Relaxed surfaces of Ca2Pt2O7 (Fd-3m)

Miller indices refer to the conventional cell with roughly a = 10.2 Å. A slab's termination, or an adsorbate's site, needn't be the most stable one. Unless it was free, the lattice is the bulk crystal's, which may come from another functional.

A (111) slab (8 Ca, 28 O and 8 Pt atoms, net moment 7.9 μB), relaxed in r2SCAN with the first 18 atoms held:
44
Lattice="7.2251 0 0 -3.6126 6.2571 0 0 0 25.3437" pbc="T T F"
Ca 0 0 10.924
Ca 3.613 0 10.924
Ca -1.806 3.129 10.924
Pt 1.806 3.129 10.924
O -1.806 5.214 11.661
O 0.335 2.279 11.934
O 3.278 2.279 11.934
O 1.806 4.828 11.934
O 3.947 0.193 13.409
O 6.89 0.193 13.409
O 5.419 2.742 13.409
Pt 0 2.086 13.873
Pt 3.613 2.086 13.873
Ca -1.806 5.214 13.873
Pt 1.806 5.214 13.873
O 1.806 1.429 14.337
O 0.335 3.978 14.337
O 3.278 3.978 14.337
O 0.348 2.287 7.54
O 3.264 2.287 7.54
O 1.806 4.812 7.54
Ca 5.419 1.043 8.004
Pt 1.806 1.088 8.027
Pt 0.039 4.149 8.027
Pt 3.573 4.149 8.027
O -1.806 3.456 8.282
O -3.329 6.093 8.282
O -0.284 6.093 8.282
O 1.806 1.371 9.956
O 0.284 4.007 9.956
O 3.328 4.007 9.956
O 5.419 1.043 10.134
O -0.312 1.905 15.817
O 3.925 1.905 15.817
O 1.806 5.575 15.817
O -1.806 5.214 16.152
Ca 1.806 1.03 16.77
Ca -0.011 4.178 16.77
Ca 3.624 4.178 16.77
Pt 5.419 1.043 16.896
O 1.806 3.129 17.735
O 3.993 0.22 17.781
O 6.845 0.22 17.781
O 5.419 2.689 17.781

A (110) slab (12 Ca, 42 O and 12 Pt atoms, net moment 12.3 μB), relaxed in r2SCAN with the first 32 atoms held:
66
Lattice="7.2251 0 0 0 10.2178 0 0 0 25.8577" pbc="T T F"
Pt 0 0 11.123
Pt 3.613 0 11.123
O 1.806 0.804 11.123
O 5.419 3.358 11.123
O 1.806 3.832 11.123
Ca 0 5.109 11.123
Ca 3.613 5.109 11.123
O 5.419 6.386 11.123
O 1.806 6.86 11.123
O 5.419 9.414 11.123
O 3.947 1.277 12.594
O 6.89 1.277 12.594
O 0.335 8.941 12.594
O 3.278 8.941 12.594
Ca 1.806 2.554 12.929
Pt 5.419 2.554 12.929
Pt 1.806 7.663 12.929
Ca 5.419 7.663 12.929
O 3.947 3.832 13.264
O 6.89 3.832 13.264
O 0.335 6.386 13.264
O 3.278 6.386 13.264
Ca 0 0 14.735
Ca 3.613 0 14.735
O 1.806 1.277 14.735
O 5.419 1.751 14.735
O 1.806 4.305 14.735
Pt 0 5.109 14.735
Pt 3.613 5.109 14.735
O 5.419 5.913 14.735
O 1.806 8.467 14.735
O 5.419 8.941 14.735
O 1.806 1.262 7.368
O 5.419 8.956 7.368
Ca 0 0 7.644
Ca 3.613 0 7.644
O 5.419 1.624 7.589
O 1.806 8.594 7.589
O 3.998 3.708 8.955
O 6.84 3.708 8.955
O 0.385 6.51 8.955
O 3.227 6.51 8.955
Ca 1.806 2.55 9.338
Pt 5.419 2.543 9.254
Pt 1.806 7.675 9.254
Ca 5.419 7.668 9.338
O 3.915 1.268 9.661
O 6.923 1.268 9.661
O 0.302 8.95 9.661
O 3.31 8.95 9.661
O 3.889 3.787 16.102
O 6.949 3.787 16.102
O 0.276 6.43 16.102
O 3.336 6.43 16.102
Ca 1.806 2.644 16.48
Pt 5.419 2.675 16.54
Pt 1.806 7.543 16.54
Ca 5.419 7.573 16.48
O 3.97 1.847 17.518
O 6.867 1.847 17.518
O 0.358 8.371 17.518
O 3.255 8.371 17.518
Pt 0 0 17.861
Pt 3.613 0 17.861
O 1.806 0.663 17.876
O 5.419 9.555 17.876

A (331) slab (20 Ca, 70 O and 20 Pt atoms, net moment 21.6 μB), relaxed in r2SCAN with the first 46 atoms held:
110
Lattice="7.2251 0 0 3.6126 15.7468 0 0 0 28.4988" pbc="T T F"
O 3.947 11.68 12.047
O 6.89 11.68 12.047
O 5.419 1.704 12.198
O 1.806 1.243 12.307
Ca 0 0 12.6
Ca 3.613 0 12.6
O 3.278 6.553 12.567
O 7.56 6.553 12.567
Pt 1.806 7.873 12.6
Ca 5.419 7.873 12.6
O 3.278 9.193 12.633
O 7.56 9.193 12.633
O 9.031 14.504 12.893
O 5.419 14.043 13.002
O 3.947 4.067 13.153
O 6.89 4.067 13.153
O 9.031 11.556 13.588
Ca 1.806 2.901 13.772
Pt 5.419 2.901 13.772
Pt 3.613 10.774 13.772
Pt 7.225 10.774 13.772
O 5.419 9.992 13.956
O 3.947 1.734 14.391
O 6.89 1.734 14.391
O 1.806 7.505 14.542
O 5.419 7.045 14.651
Ca 3.613 5.801 14.944
Ca 7.225 5.801 14.944
O 3.947 12.355 14.911
O 6.89 12.355 14.911
Pt 5.419 13.675 14.944
Ca 9.031 13.675 14.944
O 3.947 14.995 14.977
O 6.89 14.995 14.977
O 1.806 4.558 15.237
O 5.419 4.097 15.346
O 3.278 9.869 15.497
O 7.56 9.869 15.497
O 1.806 1.611 15.932
Pt 3.613 0.829 16.116
Pt 7.225 0.829 16.116
Ca 5.419 8.702 16.116
Pt 9.031 8.702 16.116
O 5.419 0.046 16.301
O 3.278 7.536 16.735
O 7.56 7.536 16.735
O 5.419 5.336 7.481
O 1.806 5.798 7.622
O 1.806 2.911 8.079
Ca 3.605 4.198 8.054
Ca 7.233 4.198 8.054
O 5.419 2.612 8.365
O 3.233 8.145 8.483
O 7.605 8.145 8.483
Pt 1.806 7.066 9.035
Ca 5.419 7.012 9.111
O 3.3 5.903 9.733
O 7.537 5.903 9.733
O 9.031 11.252 9.816
O 5.419 11.654 9.913
O 3.998 0.89 10.166
O 6.84 0.89 10.166
Pt 5.419 2.091 10.194
Ca 1.806 2.093 10.275
O 3.916 3.426 10.308
O 6.921 3.426 10.308
Ca 3.635 9.931 10.299
Ca 7.202 9.931 10.299
O 5.419 8.708 10.479
O 9.031 8.297 10.66
O 3.998 13.935 10.828
O 6.839 13.935 10.828
O 5.419 5.765 11.247
Pt 5.419 12.857 11.352
Pt 3.61 4.987 11.45
Pt 7.227 4.987 11.45
Ca 9.031 12.869 11.474
O 1.806 4.199 11.617
O 5.419 13.288 16.968
Ca 3.611 11.547 17.138
Ca 7.227 11.547 17.138
O 9.031 12.86 17.088
Pt 5.419 3.637 17.206
Ca 1.806 3.676 17.211
O 3.945 2.392 17.256
O 6.892 2.392 17.256
O 3.884 4.902 17.363
O 6.953 4.902 17.363
O 5.419 10.332 17.698
O 9.031 9.869 17.82
O 3.903 15.613 17.772
O 6.934 15.613 17.772
O 5.419 7.307 18.254
Pt 3.573 6.552 18.384
Pt 7.265 6.552 18.384
Pt 5.419 14.602 18.441
Ca 9.031 14.571 18.413
O 1.806 5.759 18.65
O 3.322 8.043 19.564
O 7.516 8.043 19.564
Ca 5.419 9.334 19.62
O 3.96 13.951 19.554
O 6.878 13.951 19.554
Pt 9.031 9.264 19.75
O 9.031 12.816 20.12
Pt 3.613 12.206 20.274
Pt 7.224 12.206 20.274
O 3.261 10.33 20.469
O 7.576 10.33 20.469
O 5.419 11.606 20.462

A (210) slab (20 Ca, 70 O and 20 Pt atoms, net moment 17.4 μB), relaxed in r2SCAN with the first 45 atoms held:
110
Lattice="10.2178 0 0 -5.1089 11.4239 0 0 0 28.1575" pbc="T T F"
O 6.386 5.564 11.72
O 3.832 4.929 11.932
Pt 2.554 3.427 12.08
Ca 7.663 3.427 12.08
Ca 0 9.139 12.08
Pt 5.109 9.139 12.08
O 1.277 1.925 12.227
O 8.941 1.29 12.439
O -1.751 7.426 12.651
O 1.277 7.426 12.651
O 4.305 7.426 12.651
O 3.832 2.137 12.862
O 6.386 1.502 13.074
Ca 2.554 0 13.222
Pt 7.663 0 13.222
Ca 0 5.712 13.222
Pt 5.109 5.712 13.222
O 3.832 9.922 13.37
O -3.832 9.287 13.581
O -1.277 3.998 13.793
O 1.751 3.998 13.793
O 5.913 3.998 13.793
O 1.277 10.134 14.005
O -1.277 9.499 14.217
Ca 0 2.285 14.364
Pt 5.109 2.285 14.364
Pt -2.554 7.997 14.364
Ca 2.554 7.997 14.364
O 6.386 6.495 14.512
O 3.832 5.86 14.724
O 1.277 0.571 14.936
O 4.305 0.571 14.936
O 8.467 0.571 14.936
O -1.277 6.707 15.147
O 1.277 6.071 15.359
Pt 2.554 4.57 15.507
Ca 7.663 4.57 15.507
Pt 0 10.282 15.507
Ca 5.109 10.282 15.507
O 3.832 3.068 15.654
O 6.386 2.433 15.866
O -3.358 8.568 16.078
O 0.804 8.568 16.078
O 3.832 8.568 16.078
O 1.277 3.279 16.29
Ca 4.916 10.946 7.655
O -3.893 9.496 7.941
O 3.248 9.552 8.106
O 1.276 3.547 8.704
Ca 7.511 1.865 8.822
Ca 5.149 7.909 8.755
O 1.278 11.366 8.955
O 3.63 0.638 9.122
O 0.96 0.828 9.114
Pt 2.416 2.053 9.101
O 3.79 6.179 9.055
O 6.841 6.188 9.274
O 8.866 0.228 9.588
Ca -2.585 10.05 9.697
Pt 2.455 10.108 9.761
Pt 0.068 4.3 9.972
Ca 5.195 4.643 9.993
O 1.315 8.678 9.979
O -1.326 7.999 10.141
O -1.015 2.755 10.201
O 6.365 2.821 10.224
O 3.494 3.019 10.333
O 3.873 8.927 10.553
O 6.361 8.314 10.757
Pt -0.084 1.059 10.888
Pt -2.541 6.819 10.884
Ca 5.136 1.079 10.976
Ca 2.621 6.918 10.996
O -1.271 5.277 11.124
O 1.323 4.839 11.284
O -1.335 10.793 11.407
O -4.298 10.835 11.457
O 1.745 10.854 11.493
Ca 5.152 6.844 16.439
Ca 2.583 1.128 16.567
O 8.938 2.64 16.576
Pt 0.003 6.828 16.614
Pt 7.608 1.141 16.654
O 1.269 11.03 16.77
O -1.355 10.421 16.871
O -0.754 5.085 17.177
O 3.411 5.258 17.183
O 6.432 5.181 17.335
Ca 5.025 3.631 17.635
Ca 2.444 9.109 17.716
O -1.328 7.498 17.823
Pt -2.434 9.076 17.808
O 3.491 11.344 17.791
Pt 0.09 3.392 17.855
O 1.165 6.964 18.157
O 0.859 1.614 18.291
O -3.145 10.784 18.379
O 6.844 1.763 18.457
Pt -4.977 11.273 18.52
O 5.567 1.555 18.607
O 1.682 4.03 18.844
Ca -2.324 5.669 18.824
Pt 2.536 5.812 18.854
O 4.575 9.523 18.956
O -3.294 7.909 19.145
O -1.105 3.617 19.248
O 3.094 7.536 19.512
Pt 5.016 7.756 19.497
O 4.226 4.977 19.712
O 5.267 5.872 19.913
